Relaxed surfaces of Pd5CoSi2 (Pmn21)

Miller indices refer to the conventional cell with roughly a = 7.4 Å, b = 5.7 Å, c = 5.3 Å. A slab's termination, or an adsorbate's site, needn't be the most stable one. Unless it was free, the lattice is the bulk crystal's, which may come from another functional.

A (101) slab (12 Co, 60 Pd and 24 Si atoms), relaxed in r2SCAN with the first 32 atoms held:
96
Lattice="10.7842 0 0 -4.6792 9.7675 0 0 0 25.8672" pbc="T T F"
Pd 6.339 1.04 11.463
Pd 0.979 1.101 11.46
Pd -1.393 5.924 11.463
Pd 4.031 5.984 11.46
Pd 9.044 0.603 11.797
Pd 5.592 3.735 11.814
Pd 1.313 5.487 11.797
Pd -2.139 8.618 11.814
Si 1.86 3.203 11.969
Si 7.893 4.207 11.976
Si 4.913 8.086 11.969
Si 0.162 9.091 11.976
Pd 3.696 1.543 12.386
Pd -0.607 3.273 12.418
Pd 6.748 6.427 12.386
Pd 2.445 8.156 12.418
Pd 7.623 2.434 13.503
Pd 3.322 4.2 13.522
Pd -0.108 7.318 13.503
Pd 6.374 9.084 13.522
Si 9.924 1.473 13.935
Si 5.193 2.534 13.935
Si 2.192 6.357 13.935
Si -2.538 7.417 13.935
Pd 5.735 0.237 14.136
Pd 1.453 1.953 14.131
Pd -1.997 5.121 14.136
Pd 4.506 6.837 14.131
Co 0.693 4.596 14.403
Co 6.125 4.649 14.407
Co -1.606 9.533 14.407
Co 3.745 9.48 14.403
Pd 1.115 4.382 7.258
Pd 6.5 4.375 7.264
Pd -1.231 9.258 7.264
Pd 4.167 9.266 7.258
Pd 8.192 2.206 7.593
Pd 3.79 3.783 7.595
Pd 0.46 7.09 7.593
Pd -3.942 8.667 7.595
Si 4.378 1.54 7.697
Si -0.321 2.656 7.689
Si 7.43 6.424 7.697
Si 2.731 7.539 7.689
Pd 1.911 1.686 8.067
Pd -1.523 4.82 8.069
Pd 4.964 6.57 8.067
Pd 1.529 9.703 8.069
Pd 10.236 0.833 9.191
Pd 5.913 2.539 9.206
Pd 2.505 5.717 9.191
Pd -1.818 7.423 9.206
Si 7.784 0.903 9.569
Si 4.778 4.726 9.57
Si 0.052 5.787 9.569
Si -2.953 9.61 9.57
Pd 4.028 0.299 9.847
Pd 0.632 3.509 9.844
Pd 7.08 5.183 9.847
Pd 3.684 8.393 9.844
Co 3.317 2.903 10.098
Co 8.772 3.023 10.106
Co 6.369 7.787 10.098
Co 1.041 7.907 10.106
Pd 3.759 2.664 15.781
Pd 9.198 2.738 15.768
Pd 6.811 7.548 15.781
Pd 1.466 7.622 15.768
Pd -0.069 0.444 16.07
Pd 6.476 2.269 16.07
Pd 2.983 5.328 16.07
Pd -1.256 7.152 16.07
Si -0.729 4.875 16.349
Si 2.323 9.759 16.349
Si 2.213 0.954 16.352
Si 5.266 5.838 16.352
Pd 1.113 3.257 16.689
Pd 7.514 4.869 16.7
Pd 4.166 8.141 16.689
Pd -0.218 9.752 16.7
Pd 8.492 0.952 17.964
Pd 5.05 4.075 17.963
Pd 0.76 5.836 17.964
Pd -2.682 8.959 17.963
Si 7.31 3.125 18.313
Si 2.585 4.199 18.314
Si -0.421 8.008 18.313
Si 5.637 9.082 18.314
Co 5.815 1.337 18.432
Co 0.488 1.443 18.426
Pd 3.14 1.921 18.389
Pd -1.187 3.616 18.386
Co -1.917 6.221 18.432
Co 3.541 6.327 18.426
Pd 6.192 6.805 18.389
Pd 1.865 8.5 18.386

A (100) slab (8 Co, 40 Pd and 16 Si atoms), relaxed in r2SCAN:
64
Lattice="5.3015 0 0 0 11.5184 0 0 0 28.4202" pbc="T T F"
Pd 1.134 0.49 7.257
Pd 1.827 3.26 7.331
Pd 1.134 6.249 7.257
Pd 1.827 9.019 7.331
Pd 4.763 4.378 8.502
Pd 4.763 10.137 8.502
Si 0.123 2.132 8.568
Si 0.123 7.891 8.568
Co 3.133 1.55 8.734
Si 2.544 5.03 8.651
Co 3.133 7.309 8.734
Si 2.544 10.789 8.651
Pd 0.907 0.479 10.11
Pd 0.907 6.238 10.11
Pd 1.663 3.41 10.181
Pd 1.663 9.169 10.181
Pd 4.352 2.544 10.844
Pd 4.352 8.303 10.844
Pd 3.613 5.397 10.873
Pd 3.613 11.156 10.873
Si 5.174 0.894 12.336
Pd 2.153 1.519 12.342
Si 5.174 6.654 12.336
Pd 2.153 7.278 12.342
Si 2.765 3.777 12.358
Co 0.446 4.364 12.368
Si 2.765 9.536 12.358
Co 0.446 10.123 12.368
Pd 4.364 2.525 13.84
Pd 3.619 5.413 13.826
Pd 4.364 8.285 13.84
Pd 3.619 11.172 13.826
Pd 0.968 0.454 14.594
Pd 1.713 3.342 14.581
Pd 0.968 6.214 14.594
Pd 1.713 9.101 14.581
Co 3.097 1.503 16.053
Si 0.114 2.091 16.062
Pd 4.804 4.349 16.079
Si 2.523 4.973 16.085
Co 3.097 7.263 16.053
Si 0.114 7.85 16.062
Pd 4.804 10.108 16.079
Si 2.523 10.732 16.085
Pd 0.962 0.471 17.547
Pd 0.962 6.23 17.547
Pd 1.701 3.324 17.576
Pd 1.701 9.083 17.576
Pd 4.314 2.458 18.239
Pd 4.314 8.218 18.239
Pd 3.558 5.389 18.311
Pd 3.558 11.148 18.311
Co 0.483 4.318 19.687
Co 0.483 10.077 19.687
Si 5.195 0.838 19.769
Si 5.195 6.597 19.769
Pd 2.112 1.49 19.917
Si 2.774 3.736 19.853
Pd 2.112 7.249 19.917
Si 2.774 9.495 19.853
Pd 4.477 2.608 21.089
Pd 4.477 8.367 21.089
Pd 3.785 5.378 21.163
Pd 3.785 11.137 21.163

A (110) slab (8 Co, 40 Pd and 16 Si atoms, net moment 0.1 μB), relaxed in r2SCAN with the first 32 atoms held:
64
Lattice="5.3015 0 0 0 9.4442 0 0 0 31.2938" pbc="T T F"
Pd 1.711 2.636 11.684
Si 0.132 0.66 11.761
Co 3.118 0.316 12.207
Pd 0.964 7.937 12.161
Co 0.467 5.004 12.264
Pd 3.615 6.827 12.31
Si 2.783 4.66 12.71
Pd 4.362 2.684 12.787
Pd 0.986 0.831 13.949
Si 2.541 8.358 14.014
Pd 1.733 6.169 14.414
Pd 2.156 3.275 14.482
Pd 4.807 7.951 14.532
Pd 4.384 5.057 14.601
Si 5.192 2.867 15
Pd 3.637 0.95 15.066
Pd 1.711 8.542 16.228
Si 0.132 6.565 16.305
Pd 0.964 4.398 16.705
Co 0.467 1.465 16.808
Co 3.118 6.222 16.751
Pd 3.615 3.289 16.854
Si 2.783 1.122 17.253
Pd 4.362 8.589 17.331
Pd 0.986 6.737 18.493
Si 2.541 4.82 18.558
Pd 1.733 2.63 18.958
Pd 2.156 9.181 19.026
Pd 4.384 1.518 19.145
Pd 4.807 4.412 19.076
Si 5.192 8.773 19.544
Pd 3.637 6.856 19.61
Si 0.073 4.204 7.315
Pd 1.634 6.093 7.319
Pd 0.985 2.065 7.662
Co 3.06 3.921 7.714
Pd 3.633 0.907 7.803
Co 0.467 8.568 7.914
Si 2.834 8.179 7.996
Pd 4.322 6.242 8.21
Si 2.548 2.423 9.448
Pd 1.001 4.389 9.504
Pd 1.726 0.257 9.908
Pd 2.153 6.852 9.914
Pd 4.81 2.054 9.993
Pd 4.331 8.615 10.075
Si 5.184 6.434 10.441
Pd 3.669 4.501 10.535
Pd 1.715 4.994 20.774
Si 0.166 3.012 20.858
Pd 0.996 0.842 21.274
Co 3.128 2.609 21.328
Co 0.488 7.367 21.321
Pd 3.641 9.17 21.384
Pd 4.369 5.06 21.781
Si 2.783 6.992 21.843
Pd 1.035 3.156 23.052
Si 2.52 1.2 23.243
Pd 1.687 8.453 23.406
Pd 4.814 0.813 23.587
Pd 4.441 7.375 23.571
Pd 2.188 5.627 23.684
Pd 3.679 3.317 23.794
Si 5.204 5.195 23.989

A (011) slab (12 Co, 60 Pd and 24 Si atoms, net moment 1.1 μB), relaxed in r2SCAN with the first 32 atoms held:
96
Lattice="10.7842 0 0 0.5333 10.8173 0 0 0 25.3191" pbc="T T F"
Co 8.958 3.442 11.041
Co 3.832 8.85 11.041
Co 3.606 3.47 11.085
Co 9.265 8.879 11.085
Pd 9.355 0.746 11.289
Pd 6.268 3.971 11.299
Pd 4.229 6.155 11.289
Pd 1.143 9.38 11.299
Si 10.457 4.875 12.165
Si 5.332 10.283 12.165
Si 7.519 2.078 12.363
Si 2.394 7.487 12.363
Pd 2.498 0.39 12.673
Pd 5.051 1.761 12.689
Pd 0.467 2.521 12.695
Pd 1.986 5.007 12.667
Pd 8.157 5.799 12.673
Pd 10.71 7.17 12.689
Pd 6.126 7.93 12.695
Pd 7.645 10.416 12.667
Si 0.068 0.105 13.012
Si 5.727 5.514 13.012
Si 2.768 2.676 13.17
Si 8.427 8.085 13.17
Pd 8.981 1.437 14.095
Pd 6.971 3.589 14.085
Pd 3.855 6.846 14.095
Pd 1.846 8.998 14.085
Pd 4.266 4.119 14.233
Pd 9.925 9.528 14.233
Pd 9.69 4.158 14.279
Pd 4.565 9.567 14.279
Pd 3.401 1.045 7.442
Pd 1.184 3.385 7.447
Pd 9.06 6.453 7.442
Pd 6.842 8.794 7.447
Co 5.916 0.52 7.585
Co 0.879 0.865 7.604
Co 0.79 5.928 7.585
Co 6.538 6.274 7.604
Si 7.434 1.981 8.33
Si 2.309 7.39 8.33
Si 10.014 4.445 8.359
Si 4.888 9.854 8.359
Pd 9.701 2.116 8.79
Pd 5.131 2.904 8.752
Pd 7.681 4.24 8.799
Pd 3.103 5.03 8.783
Pd 4.575 7.525 8.79
Pd 10.79 8.312 8.752
Pd 2.556 9.649 8.799
Pd 8.762 10.439 8.783
Si 2.693 2.594 9.022
Si 8.352 8.003 9.022
Si 5.38 5.168 9.288
Si 11.038 10.577 9.288
Pd 3.94 0.621 10.184
Pd 0.784 3.947 10.195
Pd 9.599 6.029 10.184
Pd 6.443 9.355 10.195
Pd 1.247 1.226 10.342
Pd 6.906 6.635 10.342
Pd 6.627 1.221 10.4
Pd 1.501 6.63 10.4
Co 1.026 1.029 14.941
Co 6.685 6.437 14.941
Co 6.348 0.971 14.985
Co 1.223 6.38 14.985
Pd 3.652 1.52 15.183
Pd 1.645 3.671 15.171
Pd 9.311 6.929 15.183
Pd 7.304 9.08 15.171
Si 7.86 2.409 16.104
Si 2.735 7.818 16.104
Si 10.532 4.967 16.301
Si 5.407 10.376 16.301
Pd 10.178 2.506 16.54
Pd 5.053 7.915 16.54
Pd 8.69 0.057 16.585
Pd 5.56 3.361 16.578
Pd 8.074 4.72 16.553
Pd 3.565 5.466 16.585
Pd 0.434 8.769 16.578
Pd 2.949 10.128 16.553
Si 3.197 3.11 16.946
Si 8.855 8.519 16.946
Si 0.193 0.231 16.988
Si 5.852 5.64 16.988
Pd 4.39 1.148 17.879
Pd 1.311 4.407 17.88
Pd 10.049 6.557 17.879
Pd 6.969 9.816 17.88
Pd 1.695 1.676 17.982
Pd 7.354 7.084 17.982
Pd 7.093 1.682 18.109
Pd 1.968 7.091 18.109

A (111) slab (12 Co, 60 Pd and 24 Si atoms, net moment 0.5 μB), relaxed in r2SCAN with the first 40 atoms held:
96
Lattice="9.4442 0 0 2.3671 13.9648 0 0 0 24.2592" pbc="T T F"
Pd 7.413 4.067 10.095
Pd 3.874 11.049 10.095
Pd 3.269 4.944 10.219
Pd 9.175 11.926 10.219
Pd 4.956 0.18 10.59
Pd 1.417 7.162 10.59
Pd 0.849 1.05 10.723
Pd 6.755 8.032 10.723
Pd 7.399 1.416 10.946
Pd 3.861 8.398 10.946
Pd 5.074 2.92 11.467
Co 5.589 5.672 11.532
Pd 10.98 9.902 11.467
Co 11.495 12.654 11.532
Si 3.039 1.403 11.552
Si 8.944 8.386 11.552
Si 1.245 5.091 11.695
Si 7.151 12.073 11.695
Pd 8.523 5.982 11.933
Pd 4.984 12.965 11.933
Pd 9.181 3.184 12.306
Pd 5.642 10.167 12.306
Si 6.991 4.058 12.529
Si 3.453 11.04 12.529
Pd 2.631 3.461 12.633
Pd 8.536 10.443 12.633
Si 8.784 0.738 12.7
Si 5.246 7.72 12.7
Pd 3.222 6.239 12.781
Pd 9.128 13.221 12.781
Co 4.44 0.665 13.3
Co 10.346 7.648 13.3
Pd 1.507 1.109 13.545
Pd 7.413 8.092 13.545
Pd 6.808 1.987 13.669
Pd 3.269 8.969 13.669
Pd 4.956 4.205 14.04
Pd 10.861 11.188 14.04
Pd 10.293 5.075 14.173
Pd 6.755 12.057 14.173
Pd 1.42 3.23 7.383
Pd 6.663 3.828 7.404
Pd 7.326 10.212 7.383
Pd 3.124 10.811 7.404
Pd 3.849 4.599 7.555
Pd 9.754 11.581 7.555
Si 8.881 4.359 8.031
Si 5.343 11.341 8.031
Pd 1.498 5.863 8.139
Pd 7.404 12.845 8.139
Si 1.243 1.107 8.278
Co 5.603 1.592 8.306
Si 7.148 8.089 8.278
Co 2.065 8.574 8.306
Pd 8.481 1.907 8.426
Pd 4.943 8.89 8.426
Pd 5.749 6.174 8.879
Si 3.532 6.906 8.9
Pd 11.654 13.157 8.879
Si 9.438 13.888 8.9
Pd 8.537 6.446 9.141
Pd 4.999 13.429 9.141
Si 5.183 3.727 9.226
Si 11.089 10.709 9.226
Pd 3.223 2.201 9.315
Pd 9.129 9.183 9.315
Co 0.816 3.629 9.874
Co 6.721 10.612 9.874
Pd 7.421 5.43 14.369
Pd 3.882 12.412 14.369
Pd 8.627 0.047 14.974
Co 9.155 2.734 15.015
Si 3.029 5.49 15.027
Pd 5.088 7.029 14.974
Co 5.617 9.717 15.015
Si 8.935 12.472 15.027
Si 4.792 2.156 15.275
Si 10.698 9.138 15.275
Pd 2.598 3.002 15.47
Pd 8.503 9.984 15.47
Pd 3.332 0.255 15.702
Pd 9.238 7.238 15.702
Si 1.135 1.147 16
Si 7.04 8.129 16
Pd 6.22 0.557 16.148
Pd 6.796 3.326 16.114
Pd 2.682 7.539 16.148
Pd 3.257 10.309 16.114
Si 8.776 4.764 16.235
Si 5.237 11.747 16.235
Co 4.584 4.695 16.55
Co 10.489 11.677 16.55
Pd 1.529 5.169 16.87
Pd 7.435 12.152 16.87
Pd 6.852 6.005 16.959
Pd 3.313 12.987 16.959
